Relaxed structures: HfNbCr4

In HfNbCr4, one Cr atom in 16 was replaced by V, Mn or Co. All runs used one cell of 24 atoms, in which the atoms and the lattice relaxed.

HfNbCr4 (F-43m), relaxed in vdW-DF2 (VASP):
{"group": "F-43m", "cell": {"a": 7.123}, "sites": [["Cr", "16e", 0.1248, 0.1248, 0.3752], ["Hf", "4a", 0, 0, 0], ["Nb", "4d", 0.25, 0.25, 0.75]]}

HfNbCr4 (F-43m), relaxed in r2SCAN+rVV10 (our DFT code):
{"group": "F-43m", "cell": {"a": 6.964}, "sites": [["Cr", "16e", 0.1248, 0.1248, 0.3752], ["Hf", "4a", 0, 0, 0], ["Nb", "4d", 0.25, 0.25, 0.75]]}

V substituting for Cr in HfNbCr4 (F-43m), 1 in 16, relaxed in r2SCAN (our DFT code):
{"group": "R3m", "cell": {"a": 9.879, "c": 12.153}, "sites": [["Cr", "9b", 0.0839, 0.1678, 0.7933], ["Cr", "9b", 0.1667, 0.3335, 0.9583], ["Cr", "9b", 0.1676, 0.0838, 0.4569], ["Cr", "18c", 0.0837, 0.4169, 0.7917], ["Hf", "3a", 0, 0, 0.0006], ["Hf", "9b", 0.0007, 0.5004, 0.0001], ["Nb", "3a", 0, 0, 0.2492], ["Nb", "9b", 0.1671, 0.3342, 0.5832], ["V", "3a", 0, 0, 0.6247]]}

V substituting for Cr in HfNbCr4 (F-43m), 1 in 16, relaxed in PBEsol (our DFT code):
{"group": "R3m", "cell": {"a": 9.817, "c": 12.064}, "sites": [["Cr", "9b", 0.0839, 0.1677, 0.7931], ["Cr", "9b", 0.1667, 0.3335, 0.9582], ["Cr", "9b", 0.1675, 0.0837, 0.4571], ["Cr", "18c", 0.0837, 0.4168, 0.7917], ["Hf", "3a", 0, 0, 0.0006], ["Hf", "9b", 0.0008, 0.5004, 0.0001], ["Nb", "3a", 0, 0, 0.2493], ["Nb", "9b", 0.1671, 0.3342, 0.5832], ["V", "3a", 0, 0, 0.6246]]}

V substituting for Cr in HfNbCr4 (F-43m), 1 in 16, relaxed in vdW-DF2 (VASP):
{"group": "R3m", "cell": {"a": 10.077, "c": 12.392}, "sites": [["Cr", "9b", 0.0839, 0.1678, 0.7932], ["Cr", "9b", 0.1667, 0.3335, 0.9582], ["Cr", "9b", 0.1675, 0.0838, 0.457], ["Cr", "18c", 0.0837, 0.4168, 0.7917], ["Hf", "3a", 0, 0, 0.0006], ["Hf", "9b", 0.0007, 0.5004, 0.0001], ["Nb", "3a", 0, 0, 0.2492], ["Nb", "9b", 0.167, 0.3341, 0.5832], ["V", "3a", 0, 0, 0.6246]]}

V substituting for Cr in HfNbCr4 (F-43m), 1 in 16, relaxed in r2SCAN+rVV10 (our DFT code):
{"group": "R3m", "cell": {"a": 9.853, "c": 12.121}, "sites": [["Cr", "9b", 0.0839, 0.1678, 0.7932], ["Cr", "9b", 0.1667, 0.3335, 0.9583], ["Cr", "9b", 0.1676, 0.0838, 0.4569], ["Cr", "18c", 0.0837, 0.4169, 0.7917], ["Hf", "3a", 0, 0, 0.0006], ["Hf", "9b", 0.0007, 0.5004, 0.0001], ["Nb", "3a", 0, 0, 0.2492], ["Nb", "9b", 0.1671, 0.3342, 0.5832], ["V", "3a", 0, 0, 0.6247]]}

V substituting for Cr in HfNbCr4 (F-43m), 1 in 16, relaxed in HSE06 (our DFT code):
{"group": "R3m", "cell": {"a": 9.819, "c": 12.117}, "sites": [["Cr", "9b", 0.084, 0.168, 0.7935], ["Cr", "9b", 0.1668, 0.3336, 0.9583], ["Cr", "9b", 0.1678, 0.0839, 0.4567], ["Cr", "18c", 0.0838, 0.4169, 0.7918], ["Hf", "3a", 0, 0, 0.0008], ["Hf", "9b", 0.0005, 0.5003, 0.0001], ["Nb", "3a", 0, 0, 0.249], ["Nb", "9b", 0.167, 0.3341, 0.5831], ["V", "3a", 0, 0, 0.6247]]}

Mn substituting for Cr in HfNbCr4 (F-43m), 1 in 16, relaxed in r2SCAN (our DFT code):
{"group": "R3m", "cell": {"a": 9.858, "c": 12.084}, "sites": [["Cr", "9b", 0.0001, 0.5001, 0.6247], ["Cr", "9b", 0.0832, 0.1664, 0.7914], ["Cr", "9b", 0.1655, 0.0827, 0.4587], ["Cr", "18c", 0.0831, 0.4163, 0.7917], ["Hf", "3a", 0, 0, 0.9997], ["Hf", "9b", 0.167, 0.334, 0.3332], ["Mn", "3a", 0, 0, 0.6253], ["Nb", "3a", 0, 0, 0.2505], ["Nb", "9b", 0.0005, 0.5002, 0.25]]}

Mn substituting for Cr in HfNbCr4 (F-43m), 1 in 16, relaxed in PBEsol (our DFT code):
{"group": "R3m", "cell": {"a": 9.794, "c": 12.012}, "sites": [["Cr", "9b", 0.0001, 0.5001, 0.6247], ["Cr", "9b", 0.0832, 0.1664, 0.7914], ["Cr", "9b", 0.1655, 0.0827, 0.4586], ["Cr", "18c", 0.0831, 0.4163, 0.7918], ["Hf", "3a", 0, 0, 0.9998], ["Hf", "9b", 0.167, 0.334, 0.3332], ["Mn", "3a", 0, 0, 0.6252], ["Nb", "3a", 0, 0, 0.2504], ["Nb", "9b", 0.0005, 0.5003, 0.2501]]}

Mn substituting for Cr in HfNbCr4 (F-43m), 1 in 16, relaxed in vdW-DF2 (VASP):
{"group": "R3m", "cell": {"a": 10.058, "c": 12.335}, "sites": [["Cr", "9b", 0.0001, 0.5001, 0.6247], ["Cr", "9b", 0.0833, 0.1665, 0.7915], ["Cr", "9b", 0.1655, 0.0827, 0.4586], ["Cr", "18c", 0.0831, 0.4163, 0.7917], ["Hf", "3a", 0, 0, 0.9999], ["Hf", "9b", 0.167, 0.334, 0.3332], ["Mn", "3a", 0, 0, 0.6253], ["Nb", "3a", 0, 0, 0.2504], ["Nb", "9b", 0.0004, 0.5002, 0.25]]}

Mn substituting for Cr in HfNbCr4 (F-43m), 1 in 16, relaxed in r2SCAN+rVV10 (our DFT code):
{"group": "R3m", "cell": {"a": 9.833, "c": 12.053}, "sites": [["Cr", "9b", 0.0001, 0.5001, 0.6247], ["Cr", "9b", 0.0832, 0.1664, 0.7914], ["Cr", "9b", 0.1655, 0.0828, 0.4587], ["Cr", "18c", 0.0831, 0.4163, 0.7917], ["Hf", "3a", 0, 0, 0.9997], ["Hf", "9b", 0.167, 0.334, 0.3332], ["Mn", "3a", 0, 0, 0.6252], ["Nb", "3a", 0, 0, 0.2505], ["Nb", "9b", 0.0005, 0.5002, 0.25]]}

Mn substituting for Cr in HfNbCr4 (F-43m), 1 in 16, relaxed in HSE06 (our DFT code):
{"group": "R3m", "cell": {"a": 9.813, "c": 12.01}, "sites": [["Cr", "9b", 0.0002, 0.5001, 0.6246], ["Cr", "9b", 0.0833, 0.1666, 0.7913], ["Cr", "9b", 0.1653, 0.0826, 0.4588], ["Cr", "18c", 0.0831, 0.4163, 0.7917], ["Hf", "3a", 0, 0, 0.9995], ["Hf", "9b", 0.1669, 0.3338, 0.3332], ["Mn", "3a", 0, 0, 0.6254], ["Nb", "3a", 0, 0, 0.2509], ["Nb", "9b", 0.0004, 0.5002, 0.25]]}

Co substituting for Cr in HfNbCr4 (F-43m), 1 in 16, relaxed in r2SCAN (our DFT code):
{"group": "R3m", "cell": {"a": 9.815, "c": 12.165}, "sites": [["Co", "3a", 0, 0, 0.6266], ["Cr", "9b", 0, 0.5, 0.6247], ["Cr", "9b", 0.0829, 0.1659, 0.7933], ["Cr", "9b", 0.1636, 0.0818, 0.4567], ["Cr", "18c", 0.0002, 0.2509, 0.1252], ["Hf", "3a", 0, 0, 0.0011], ["Hf", "9b", 0.1678, 0.3356, 0.3324], ["Nb", "3a", 0, 0, 0.25], ["Nb", "9b", 0.1669, 0.3338, 0.5833]]}

Co substituting for Cr in HfNbCr4 (F-43m), 1 in 16, relaxed in PBEsol (our DFT code):
{"group": "R3m", "cell": {"a": 9.751, "c": 12.091}, "sites": [["Co", "3a", 0, 0, 0.6263], ["Cr", "9b", 0.0829, 0.1658, 0.7931], ["Cr", "9b", 0.1637, 0.0819, 0.4568], ["Cr", "9b", 0.1667, 0.3334, 0.9581], ["Cr", "18c", 0.0002, 0.251, 0.1252], ["Hf", "3a", 0, 0, 0.0012], ["Hf", "9b", 0.1677, 0.3354, 0.3324], ["Nb", "3a", 0, 0, 0.2497], ["Nb", "9b", 0.1668, 0.3336, 0.5834]]}

Co substituting for Cr in HfNbCr4 (F-43m), 1 in 16, relaxed in vdW-DF2 (VASP):
{"group": "R3m", "cell": {"a": 10.014, "c": 12.423}, "sites": [["Co", "3a", 0, 0, 0.6267], ["Cr", "9b", 0.083, 0.166, 0.7935], ["Cr", "9b", 0.1637, 0.0819, 0.4566], ["Cr", "9b", 0.1667, 0.3334, 0.9581], ["Cr", "18c", 0.0002, 0.2509, 0.1252], ["Hf", "3a", 0, 0, 0.0013], ["Hf", "9b", 0.1677, 0.3354, 0.3324], ["Nb", "3a", 0, 0, 0.2498], ["Nb", "9b", 0.167, 0.334, 0.5832]]}

Co substituting for Cr in HfNbCr4 (F-43m), 1 in 16, relaxed in r2SCAN+rVV10 (our DFT code):
{"group": "R3m", "cell": {"a": 9.789, "c": 12.132}, "sites": [["Co", "3a", 0, 0, 0.6266], ["Cr", "9b", 0, 0.5, 0.6247], ["Cr", "9b", 0.0829, 0.1658, 0.7932], ["Cr", "9b", 0.1636, 0.0818, 0.4568], ["Cr", "18c", 0.0002, 0.2509, 0.1252], ["Hf", "3a", 0, 0, 0.0011], ["Hf", "9b", 0.1678, 0.3356, 0.3324], ["Nb", "3a", 0, 0, 0.2499], ["Nb", "9b", 0.1668, 0.3337, 0.5834]]}

Co substituting for Cr in HfNbCr4 (F-43m), 1 in 16, relaxed in HSE06 (our DFT code):
{"group": "R3m", "cell": {"a": 9.755, "c": 12.128}, "sites": [["Co", "3a", 0, 0, 0.6281], ["Cr", "9b", 0.0003, 0.5001, 0.6244], ["Cr", "9b", 0.0828, 0.1656, 0.7943], ["Cr", "9b", 0.1613, 0.0807, 0.4558], ["Cr", "18c", 0.0006, 0.2511, 0.1251], ["Hf", "3a", 0, 0, 0.0016], ["Hf", "9b", 0.1685, 0.337, 0.3318], ["Nb", "3a", 0, 0, 0.2507], ["Nb", "9b", 0.1671, 0.3343, 0.5834]]}
